Relaxed surfaces of Ti5CN3 (R3)

Miller indices refer to the conventional cell with roughly a = 7.9 Å, c = 36.4 Å. A slab's termination, or an adsorbate's site, needn't be the most stable one. Unless it was free, the lattice is the bulk crystal's, which may come from another functional.

A (10-14) slab (14 C, 42 N and 70 Ti atoms), relaxed in PBEsol with the first 50 atoms held:
126
Lattice="7.9085 0 0 0 15.1902 0 0 0 26.0758" pbc="T T F"
Ti 4.483 6.397 10.98
Ti 5.136 3.57 11.081
C 5.088 11.079 11.086
Ti 5.696 0.576 11.208
N 5.667 8.139 11.259
N 6.212 5.236 11.391
Ti 6.269 12.809 11.419
N 6.745 2.297 11.548
Ti 6.753 9.917 11.512
Ti 7.273 6.917 11.687
N 7.333 14.621 11.688
Ti 0 4.042 11.886
C 0 11.636 11.886
Ti 0.49 1.193 12.001
N 1.128 5.829 12.178
Ti 1.107 13.364 12.156
N 1.724 2.881 12.324
Ti 1.732 10.517 12.309
Ti 2.312 7.556 12.521
Ti 2.84 4.633 12.641
C 2.83 12.268 12.639
Ti 3.38 1.791 12.823
N 3.376 9.32 12.829
N 3.954 6.42 12.954
Ti 3.954 14.004 12.962
N 4.518 3.469 13.102
Ti 4.432 11.118 13.093
Ti 5.067 8.107 13.253
C 5.644 12.857 13.421
Ti 5.657 5.247 13.457
Ti 6.26 2.399 13.604
N 6.789 7.008 13.747
Ti 6.868 14.579 13.733
N 7.348 4.092 13.934
Ti 7.332 11.72 13.909
N 0 1.184 14.036
Ti 0.584 5.849 14.111
Ti 0 8.644 14.138
C 0.567 13.426 14.206
Ti 1.158 2.909 14.283
N 1.682 7.593 14.525
Ti 1.665 0.039 14.597
N 2.239 4.668 14.696
Ti 2.303 12.339 14.717
N 2.825 1.774 14.802
Ti 2.912 9.288 14.839
Ti 3.365 6.407 14.999
C 3.389 14.027 14.977
Ti 3.954 3.493 15.156
N 3.954 11.078 15.163
Ti 7.549 13.093 7.492
Ti 0.301 10.074 7.557
N 0.781 14.562 7.644
C 1.794 8.85 7.884
Ti 1.92 1.057 8.148
N 2.93 2.801 8.282
Ti 2.387 13.482 8.319
Ti 2.958 10.522 8.366
Ti 3.377 7.692 8.474
N 3.999 12.282 8.502
N 3.476 15.166 8.451
C 4.57 9.288 8.649
Ti 3.956 4.37 8.701
Ti 4.58 1.677 8.845
Ti 5.087 14.054 8.933
N 5.679 3.491 8.967
Ti 5.629 11.126 9.094
N 6.247 0.59 9.175
Ti 6.248 8.182 9.347
N 6.823 12.883 9.299
C 7.356 9.887 9.429
Ti 6.838 5.167 9.494
Ti 7.25 2.332 9.611
N 7.846 6.922 9.633
Ti 7.896 14.663 9.685
N 0.523 4.088 9.814
Ti 1.151 8.674 9.843
Ti 0.542 11.648 9.894
N 1.157 1.168 9.988
Ti 2.134 2.98 10.229
Ti 1.625 5.831 10.229
N 1.737 13.459 10.174
C 2.264 10.483 10.312
N 2.824 7.538 10.412
Ti 2.837 15.179 10.512
N 3.374 4.633 10.592
Ti 3.352 12.193 10.626
Ti 3.944 9.3 10.808
Ti 4.499 0.59 15.327
N 4.541 8.168 15.282
Ti 5.115 12.853 15.366
N 5.117 5.267 15.491
N 5.674 2.363 15.636
Ti 5.656 9.929 15.633
Ti 6.746 4.081 15.833
Ti 6.193 7.061 15.776
C 6.208 14.609 15.765
N 6.781 11.639 15.919
Ti 7.294 1.129 16.077
N 7.369 8.711 16.119
Ti 7.901 13.4 16.224
Ti 1.27 7.679 16.463
Ti 0.555 10.443 16.52
C 1.125 0.063 16.653
Ti 1.867 4.699 16.652
Ti 2.392 1.795 16.793
N 1.709 12.226 16.817
N 2.265 9.324 16.904
Ti 2.79 14.062 16.992
N 2.778 6.418 17.085
Ti 3.349 10.977 17.051
Ti 3.948 8.189 17.195
N 3.385 3.554 17.279
C 3.927 0.618 17.396
Ti 4.502 5.426 17.378
Ti 5.092 2.277 17.561
N 5.014 9.957 17.662
Ti 5.635 14.605 17.732
N 5.551 7.078 17.82
Ti 6.198 11.649 17.836
Ti 6.569 8.824 17.961
C 6.699 1.068 18.161
N 7.736 10.555 18.434
N 7.228 13.395 18.35
Ti 0.326 15.114 18.512
Ti 0.863 12.187 18.612
